Relaxed surfaces of Li5ITe4 (I4/mmm)

Miller indices refer to the conventional cell with roughly a = 4.0 Å, c = 29.0 Å. A slab's termination, or an adsorbate's site, needn't be the most stable one. Unless it was free, the lattice is the bulk crystal's, which may come from another functional.

A (101) slab (3 I, 15 Li and 12 Te atoms), relaxed in r2SCAN+rVV10 with the first 10 atoms held:
30
Lattice="4.0293 0 0 -2.0147 14.8142 0 0 0 25.83" pbc="T T F"
Te 2.015 5.158 11.132
Li 2.015 7.925 11.512
Te 2.015 10.577 11.876
Li 2.015 13.718 12.307
Te 0 2.046 12.738
Li 0 4.697 13.102
Te 0 7.464 13.482
Li 0 10.565 13.908
I 0 13.444 14.303
Li 2.015 1.509 14.698
Te 2.015 6.103 6.829
Li 2.015 8.779 6.928
Te 2.015 11.291 7.47
Te 0 1.944 8.138
Li 2.015 13.997 8.281
Te 0 6.131 8.9
Li 0 10.998 9.688
Li 0 3.58 10.223
I 0 13.717 10.268
Li 2.015 1.56 10.369
Li 2.015 8.897 14.327
Te 2.015 6.565 15.862
Te 2.015 10.54 16.306
Li 2.015 13.337 16.704
Te 0 1.634 16.813
Li 0 4.212 16.941
Te 0 6.676 17.949
Li 0 10.575 18.111
Li 2.015 0.824 18.392
I 0 13.103 19.02

A (103) slab (6 I, 30 Li and 24 Te atoms), relaxed in r2SCAN+rVV10 with the first 22 atoms held:
60
Lattice="8.0587 0 0 -2.0147 15.8723 0 0 0 25.4573" pbc="T T F"
I 0 12.037 10.866
I 4.029 12.037 10.866
Li 0 2.338 11.23
Li 4.029 2.338 11.23
Te 2.015 8.337 11.521
Te 6.044 8.337 11.521
Li 0 14.724 11.972
Li 4.029 14.724 11.972
Te 0 4.921 12.293
Te 4.029 4.921 12.293
Li 2.015 11.269 12.729
Li 6.044 11.269 12.729
Te 2.015 1.745 13.164
Te 6.044 1.745 13.164
Li 0 7.815 13.485
Li 4.029 7.815 13.485
Te 2.015 14.202 13.936
Te 6.044 14.202 13.936
Li 2.015 4.328 14.228
Li 6.044 4.328 14.228
I 0 10.502 14.592
I 4.029 10.502 14.592
Li -0.265 5.542 6.799
I -0.166 12.813 6.862
Te 2.585 10.116 7.004
Te 5.111 9.139 7.413
Te 0.726 8.131 7.534
Te 3.277 6.105 7.773
Li -0.228 15.248 7.884
Li 3.601 2.484 7.997
Te 5.641 4.451 8.041
Te 1.458 4.005 8.228
Li 6.292 1.665 8.473
Li 6.083 11.805 8.711
Li 1.799 13.111 8.978
Te 4.073 0.144 9.342
Te 8.033 0.096 9.677
Li 3.97 9.331 9.923
Li 0.022 9.279 9.97
Li 2.043 5.764 10.469
Li 6.026 5.752 10.515
Li 0.018 0.915 14.943
Li 4.001 0.902 14.988
Li 0.059 13.207 15.534
Li 4.008 13.26 15.487
Te 6.07 6.571 15.78
Te 1.971 6.522 16.116
Li 2.23 9.427 16.479
Li 6.005 10.733 16.746
Li -0.248 5.002 16.985
Te 4.586 2.661 17.229
Te 0.403 2.215 17.416
Li 2.443 4.182 17.46
Li 4.257 7.291 17.573
Te 2.767 0.562 17.684
Te 3.303 14.408 17.924
Te -1.082 13.4 18.044
Te 1.445 12.422 18.453
I 4.195 9.725 18.595
Li 6.309 1.125 18.658

A (107) slab (8 I, 40 Li and 32 Te atoms), relaxed in r2SCAN+rVV10 with the first 30 atoms held:
80
Lattice="4.0293 0 0 0 40.708 0 0 0 25.9016" pbc="T T F"
Li 0 2.904 10.937
Li 2.015 23.258 10.937
Te 0 14.935 11.322
Te 2.015 35.289 11.322
Li 2.015 6.395 11.498
Li 0 26.749 11.498
Te 2.015 18.209 11.674
Te 0 38.563 11.674
Li 0 9.886 12.059
Li 2.015 30.24 12.059
Te 2.015 1.317 12.206
Te 0 21.671 12.206
Li 2.015 13.403 12.644
Li 0 33.757 12.644
I 0 4.999 12.951
I 2.015 25.353 12.951
Li 0 16.949 13.257
Li 2.015 37.303 13.257
Te 2.015 8.682 13.695
Te 0 29.036 13.695
Li 0 0.112 13.843
Li 2.015 20.466 13.843
Te 0 12.143 14.228
Te 2.015 32.497 14.228
Li 2.015 3.603 14.404
Li 0 23.957 14.404
Te 2.015 15.417 14.579
Te 0 35.771 14.579
Li 0 7.095 14.964
Li 2.015 27.449 14.964
I 0 9.432 6.241
Li 0 21.126 7.015
Li 2.015 1.769 7.088
Te 2.015 19.04 7.178
Li 0 11.693 7.581
Te 0 40.501 7.66
Te 0 32.084 8.012
Li 2.015 9.167 8.058
Te 2.015 13.548 8.125
Li 2.015 25.077 8.128
Li 0 5.412 8.5
Te 0 23.454 8.509
Li 0 29.442 8.835
Te 2.015 3.754 8.927
I 2.015 27.598 9.335
Te 0 18.55 9.378
Li 2.015 1.068 9.586
Li 2.015 33.273 9.565
Te 2.015 39.125 9.574
Li 2.015 15.923 9.768
Li 0 21.151 9.756
I 0 7.74 9.921
Te 2.015 11.494 9.896
Li 0 36.392 9.934
Te 0 31.434 10.713
Te 2.015 39.627 15.189
Te 0 18.858 16.005
I 2.015 22.613 15.98
Li 2.015 34.668 15.967
Li 2.015 9.201 16.146
Li 0 14.429 16.133
Li 0 29.285 16.315
Te 0 31.935 16.327
Li 0 37.787 16.337
Te 2.015 11.802 16.523
I 0 2.754 16.566
Te 0 26.599 16.975
Li 2.015 0.91 17.067
Te 2.015 6.898 17.393
Li 2.015 24.941 17.402
Li 0 5.275 17.774
Te 0 16.805 17.777
Li 0 21.185 17.844
Te 2.015 38.977 17.89
Te 2.015 30.559 18.242
Li 2.015 18.659 18.32
Te 0 11.312 18.724
Li 0 28.583 18.814
Li 2.015 9.226 18.887
I 2.015 20.921 19.661

A (118) slab (10 I, 50 Li and 40 Te atoms), relaxed in r2SCAN+rVV10 with the first 36 atoms held:
100
Lattice="5.6983 0 0 0 37.1637 0 0 0 25.9537" pbc="T T F"
Te 0 0.35 11.032
Te 2.849 18.932 11.032
Li 2.849 0.559 11.194
Li 0 19.141 11.194
Te 2.849 14.922 11.525
Te 0 33.504 11.525
Li 0 15.071 11.641
Li 2.849 33.652 11.641
Li 0 10.968 12.063
Li 2.849 29.55 12.063
Te 2.849 11.117 12.178
Te 0 29.699 12.178
Li 0 6.898 12.509
Li 2.849 25.479 12.509
Te 2.849 7.107 12.671
Te 0 25.689 12.671
Li 0 2.855 12.977
I 2.849 2.855 12.977
I 0 21.437 12.977
Li 2.849 21.437 12.977
Te 0 17.184 13.282
Te 2.849 35.766 13.282
Li 2.849 17.394 13.445
Li 0 35.976 13.445
Te 0 13.174 13.776
Te 2.849 31.756 13.776
Li 2.849 13.323 13.891
Li 0 31.905 13.891
Li 2.849 9.221 14.313
Li 0 27.803 14.313
Te 0 9.37 14.428
Te 2.849 27.951 14.428
Li 2.849 5.15 14.759
Li 0 23.732 14.759
Te 0 5.359 14.922
Te 2.849 23.941 14.922
Te 2.849 15.682 6.966
Li 0 18.816 7.03
Te 0 32.181 6.982
Li 2.849 33.005 7.144
Te 0 29.461 7.428
Te 0 16.313 7.866
I 2.849 6.168 8.028
I 0 25.319 8.05
Te 2.849 1.021 8.306
Li 2.849 29.397 8.372
Li 0 6.407 8.637
Li 0 1.773 8.72
Li 0 10.628 8.74
Te 0 20.789 8.686
Li 2.849 25.351 8.698
Te 2.849 35.422 8.701
Li 2.849 13.827 8.987
Li 2.849 20.935 9.095
Te 2.849 11.01 9.44
Li 0 35.289 9.362
Li 2.849 16.789 9.499
Te 2.849 31.975 9.68
Li 0 31.1 9.752
Li 2.849 8.099 9.981
Te 0 12.964 10.029
Li 0 23.232 10.052
Li 0 27.231 10.159
I 0 4.23 10.312
Te 0 8.568 10.317
Te 2.849 27.484 10.411
I 2.849 23.298 10.589
Li 2.849 4.82 10.813
Li 0 19.472 15.14
I 0 0.993 15.365
Te 0 33.972 15.543
Te 2.849 15.723 15.637
I 2.849 20.062 15.642
Li 2.849 34.224 15.795
Li 2.849 1.06 15.902
Te 2.849 11.328 15.924
Li 0 16.192 15.973
Li 2.849 30.355 16.202
Te 0 29.48 16.274
Li 0 7.503 16.455
Te 0 13.281 16.514
Li 2.849 26.166 16.592
Li 0 3.357 16.859
Li 0 10.465 16.967
Li 2.849 13.664 17.214
Li 2.849 22.518 17.234
Te 2.849 3.502 17.267
Li 2.849 17.884 17.316
Te 0 26.033 17.252
Li 0 36.104 17.256
Te 0 23.27 17.648
Li 0 32.058 17.582
I 0 18.123 17.926
I 2.849 36.136 17.904
Te 2.849 7.978 18.087
Te 2.849 31.995 18.526
Li 0 28.45 18.81
Li 2.849 5.475 18.923
Te 0 8.609 18.988
Te 2.849 29.274 18.972

A (116) slab (10 I, 50 Li and 40 Te atoms), relaxed in r2SCAN+rVV10 with the first 36 atoms held:
100
Lattice="5.6983 0 0 0 33.9683 0 0 0 26.5903" pbc="T T F"
Te 0 13.989 11.198
Te 0 30.973 11.198
Te 2.849 3.165 11.488
Te 2.849 20.149 11.488
Li 0 3.328 11.583
Li 0 20.312 11.583
I 0 9.815 12.064
Li 2.849 9.815 12.064
I 0 26.799 12.064
Li 2.849 26.799 12.064
Li 0 16.302 12.545
Li 0 33.286 12.545
Te 2.849 16.465 12.64
Te 2.849 33.449 12.64
Te 0 5.641 12.93
Te 0 22.625 12.93
Li 2.849 5.87 13.064
Li 2.849 22.854 13.064
Li 0 12.326 13.527
Li 0 29.31 13.527
Te 2.849 12.555 13.66
Te 2.849 29.539 13.66
Te 0 1.731 13.951
Li 2.849 1.894 14.045
Te 0 18.715 13.951
Li 2.849 18.878 14.045
Li 0 8.381 14.526
I 2.849 8.381 14.526
Li 0 25.365 14.526
I 2.849 25.365 14.526
Li 2.849 14.868 15.007
Li 2.849 31.852 15.007
Te 0 15.031 15.102
Te 0 32.015 15.102
Te 2.849 4.207 15.392
Te 2.849 21.191 15.392
Te 2.849 17.421 5.941
Li 0 17.771 6.428
I 0 12.915 6.739
Li 2.849 13.159 7.239
Te 2.849 1.218 7.264
Li 0 2.176 7.257
Te 0 7.445 7.692
Li 2.849 19.316 7.956
Te 2.849 32.527 7.981
Te 0 24.711 8.115
Li 2.849 25.359 8.149
Li 2.849 8.247 8.197
Te 2.849 15.834 8.235
Te 0 4.762 8.496
Te 0 21.57 8.506
Li 0 14.982 8.637
Li 0 32.607 8.929
Te 0 18.727 9.09
Li 2.849 4.811 9.224
I 2.849 11.091 9.196
Li 0 27.263 9.336
I 2.849 27.945 9.273
Li 0 11.792 9.447
Te 2.849 21.985 9.444
Te 0 1.404 9.862
Li 2.849 0.534 10.078
Li 2.849 17.644 10.275
Li 0 7.227 10.531
Te 2.849 7.159 10.703
Li 0 24.221 10.792
Li 2.849 30.927 11.017
Li 2.849 13.662 11.243
Li 0 21.517 15.347
Li 0 4.253 15.573
Li 2.849 10.959 15.798
Te 0 28.02 15.888
Li 2.849 27.953 16.059
Li 0 17.536 16.316
Li 0 0.677 16.512
Te 2.849 33.776 16.728
Te 0 13.195 17.147
Li 2.849 23.388 17.143
I 0 7.235 17.317
Li 2.849 7.916 17.254
I 0 24.088 17.394
Li 0 30.368 17.366
Te 2.849 16.453 17.5
Li 2.849 2.573 17.662
Li 2.849 20.198 17.953
Te 2.849 13.61 18.084
Te 2.849 30.418 18.095
Li 0 9.821 18.441
Te 0 19.346 18.355
Li 0 26.933 18.394
Te 2.849 10.469 18.475
Te 0 2.653 18.609
Li 0 15.864 18.635
Te 2.849 27.735 18.898
Li 2.849 33.004 19.333
Te 0 33.962 19.327
Li 0 22.021 19.352
I 2.849 22.265 19.851
Li 2.849 17.409 20.162
Te 0 17.759 20.649

A (112) slab (5 I, 25 Li and 20 Te atoms), relaxed in r2SCAN+rVV10 with the first 20 atoms held:
50
Lattice="5.6983 0 0 0 14.9506 0 0 0 28.2288" pbc="T T F"
I 0 13.322 11.584
Li 2.849 13.322 11.584
Li 0 1.224 12.137
Te 2.849 1.484 12.188
Li 2.849 4.112 12.698
Te 0 4.296 12.734
Te 2.849 6.853 13.23
Li 0 7.038 13.266
Te 0 9.666 13.776
Li 2.849 9.926 13.827
Li 0 12.779 14.381
I 2.849 12.779 14.381
Li 2.849 0.681 14.934
Te 0 0.941 14.985
Li 0 3.569 15.495
Te 2.849 3.753 15.531
Te 0 6.31 16.027
Li 2.849 6.495 16.063
Te 2.849 9.123 16.573
Li 0 9.383 16.624
Te 0 6.988 5.702
Te 2.849 7.62 6.489
Li 0 9.524 6.575
Te 0 12.087 6.985
Li 2.849 12.382 7.292
Li 0 5.653 8.243
I 2.849 0.158 8.263
Li 0 14.463 8.26
Te 2.849 5.852 8.593
Li 0 11.609 9.551
Li 2.849 2.553 9.687
Te 0 3.365 10.117
Te 2.849 10.266 10.566
Li 2.849 7.555 10.665
Te 0 9.336 10.996
I 0 12.166 17.146
Li 2.849 12.275 17.518
Te 2.849 0.284 17.728
Li 0 0.022 17.885
Li 2.849 2.914 18.073
Li 0 6.307 18.757
Li 2.849 8.945 19.403
Te 0 3.722 19.455
Te 0 8.779 19.534
Li 0 11.642 20.003
Te 2.849 4.608 20.204
I 2.849 11.585 20.381
Li 2.849 14.337 20.41
Te 0 14.557 20.711
Li 0 2.063 21.512

A (1 1 10) slab (6 I, 30 Li and 24 Te atoms), relaxed in r2SCAN+rVV10 with the first 24 atoms held:
60
Lattice="5.6983 0 0 0 20.4535 0 0 0 26.5957" pbc="T T F"
Te 2.849 0.318 11.229
Te 2.849 16.731 11.278
Li 0 0.508 11.414
Li 0 4.578 11.393
I 2.849 4.578 11.393
Li 0 8.648 11.373
Li 0 12.743 11.377
Li 0 16.867 11.409
Te 2.849 12.878 11.508
Te 2.849 8.838 11.557
Te 0 14.747 13.322
Te 0 18.787 13.273
I 0 2.594 13.438
Li 2.849 2.594 13.438
Li 2.849 6.663 13.417
Li 2.849 10.758 13.422
Li 2.849 14.882 13.454
Li 2.849 18.977 13.458
Te 0 6.853 13.602
Te 0 10.894 13.553
Te 2.849 16.803 15.318
Te 2.849 12.763 15.367
Li 0 4.679 15.462
Li 0 8.774 15.466
I 2.849 8.309 6.637
Li 0 1.297 6.748
Te 2.849 18.12 6.76
Te 2.849 3.395 6.911
Li 0 16.515 6.858
Li 0 8.55 7.374
Te 0 19.077 7.405
Li 0 4.179 7.454
Li 0 12.758 8.099
Li 2.849 5.874 8.282
Li 2.849 15.879 8.653
Te 2.849 12.807 8.788
I 0 6.366 9.043
Li 2.849 9.808 8.95
Te 0 15.175 9.122
Te 0 2.121 9.304
Te 0 10.485 9.319
Li 2.849 18.797 9.435
Li 2.849 2.559 9.539
Li 0 13.018 15.448
Te 2.849 5.286 15.686
Li 0 17.344 15.662
I 2.849 0.73 15.754
Li 0 1.142 16.592
Te 2.849 10.291 16.592
Li 2.849 2.99 17.246
Li 2.849 18.795 17.211
Li 2.849 14.764 17.292
Te 0 3.681 17.997
I 0 18.994 17.955
Te 0 13.966 18.151
Li 2.849 5.719 18.332
Te 0 8.784 18.535
Li 2.849 11.03 19.223
Te 2.849 8.244 19.46
Te 0 11.564 19.515

A (114) slab (5 I, 25 Li and 20 Te atoms), relaxed in r2SCAN+rVV10 with the first 22 atoms held:
50
Lattice="5.6983 0 0 2.8492 15.744 0 0 0 29.1642" pbc="T T F"
Li 2.849 2.358 11.912
Te 5.698 2.533 11.981
Li 2.849 11.619 12.452
I 5.698 11.619 12.452
Te 2.849 4.961 12.923
Li 5.698 5.137 12.992
Li 5.698 14.328 13.504
Te 2.849 14.575 13.6
Te 5.698 7.632 13.96
Li 2.849 7.879 14.056
Li 5.698 1.326 14.568
Te 2.849 1.502 14.637
I 2.849 10.588 15.108
Li 5.698 10.588 15.108
Te 5.698 3.93 15.579
Li 2.849 4.105 15.648
Li 2.849 13.297 16.16
Te 5.698 13.544 16.256
Te 2.849 6.6 16.616
Li 5.698 6.848 16.712
Li 2.849 0.295 17.224
Te 5.698 0.471 17.293
I 2.849 0.243 6.612
Li 2.849 15.742 7.43
I 2.849 13.371 8.73
Li 5.698 14.043 8.699
Li 2.849 1.704 8.937
Te 5.698 2.432 9.209
Te 5.698 8.396 9.219
Li 5.698 5.461 9.586
Te 2.849 9.415 9.821
Te 2.849 4.889 10.136
Li 2.849 15.297 10.84
Te 5.698 15.57 10.969
Li 2.849 7.257 11.268
Li 5.698 9.069 11.78
I 5.698 9.454 17.652
Li 2.849 9.355 17.937
Li 5.698 3.649 18.352
Te 2.849 2.643 18.891
Li 2.849 5.376 19.035
Te 5.698 13.282 19.024
Te 2.849 14.22 19.257
Te 5.698 5.926 20.04
Li 2.849 0.162 20.328
Li 5.698 10.183 20.314
Te 2.849 10.349 20.581
Li 2.849 7.685 20.83
Li 5.698 3.665 21.538
Te 2.849 2.506 21.67

A (105) slab (8 I, 40 Li and 32 Te atoms), relaxed in r2SCAN+rVV10 with the first 30 atoms held:
80
Lattice="4.0293 0 0 0 35.6019 0 0 0 27.5684" pbc="T T F"
Li 2.015 1.579 12.136
Li 0 5.144 12.14
Li 2.015 8.68 12.123
Li 0 12.216 12.107
Li 2.015 15.782 12.11
Li 0 19.38 12.136
Li 2.015 22.945 12.14
Li 0 26.481 12.123
Li 2.015 30.017 12.107
Li 0 33.583 12.11
Te 0 0.284 13.691
Te 2.015 3.786 13.651
Te 2.015 18.085 13.691
Te 0 21.587 13.651
I 0 7.54 13.784
I 2.015 25.341 13.784
Te 2.015 11.295 13.918
Te 0 14.797 13.878
Te 0 29.096 13.918
Te 2.015 32.598 13.878
Li 2.015 6.4 15.445
Li 0 9.936 15.429
Li 2.015 13.502 15.432
Li 0 24.201 15.445
Li 2.015 27.737 15.429
Li 0 31.303 15.432
Li 0 2.864 15.462
Li 0 17.1 15.458
Li 2.015 20.665 15.462
Li 2.015 34.901 15.458
Te 2.015 3.598 6.326
Te 2.015 14.592 6.381
I 0 8.531 6.568
Li 0 12.792 6.636
Te 0 20.183 6.594
Li 2.015 6.398 6.972
Te 0 31.589 7.667
Te 0 4.522 8.23
Li 2.015 10.048 8.206
Li 0 1.548 8.425
Te 2.015 19.07 8.398
Te 2.015 12.876 8.546
Li 2.015 16.285 8.546
Li 0 21.575 8.868
Li 2.015 33.226 8.931
Li 0 29.176 8.96
Li 0 7.558 9.158
Li 2.015 25.06 9.182
Te 2.015 0.197 9.732
I 2.015 27.68 9.97
Te 2.015 6.074 10.126
Te 0 17.311 10.149
I 0 9.995 10.344
Te 0 23.806 10.263
Te 0 31.496 10.412
Te 2.015 1.385 17.157
I 2.015 22.886 17.224
Te 2.015 9.075 17.306
Te 2.015 15.57 17.42
Te 0 26.807 17.442
I 0 5.201 17.598
Te 0 32.684 17.836
Li 0 7.822 18.386
Li 2.015 25.324 18.411
Li 2.015 3.705 18.608
Li 0 35.257 18.638
Li 2.015 11.307 18.7
Li 0 16.596 19.022
Te 0 20.005 19.023
Li 2.015 31.333 19.144
Te 0 13.811 19.17
Te 2.015 28.359 19.338
Li 0 22.834 19.362
Te 2.015 1.293 19.901
Li 0 26.483 20.597
Li 2.015 20.09 20.932
Te 2.015 12.698 20.975
I 2.015 24.35 21
Te 0 18.289 21.187
Te 0 29.283 21.242

A (001) slab (1 I, 5 Li and 4 Te atoms), relaxed in r2SCAN+rVV10 with the first 3 atoms held:
10
Lattice="4.0293 0 0 0 4.0293 0 0 0 26.0505" pbc="T T F"
Li 2.015 2.015 12.988
Te 0 0 13.176
Te 2.015 2.015 15.781
I 0 0 6.907
Li 2.015 2.015 7.415
Li 0 0 9.73
Te 2.015 2.015 10.313
Li 0 0 16.014
Te 0 0 18.714
Li 2.015 2.015 18.702
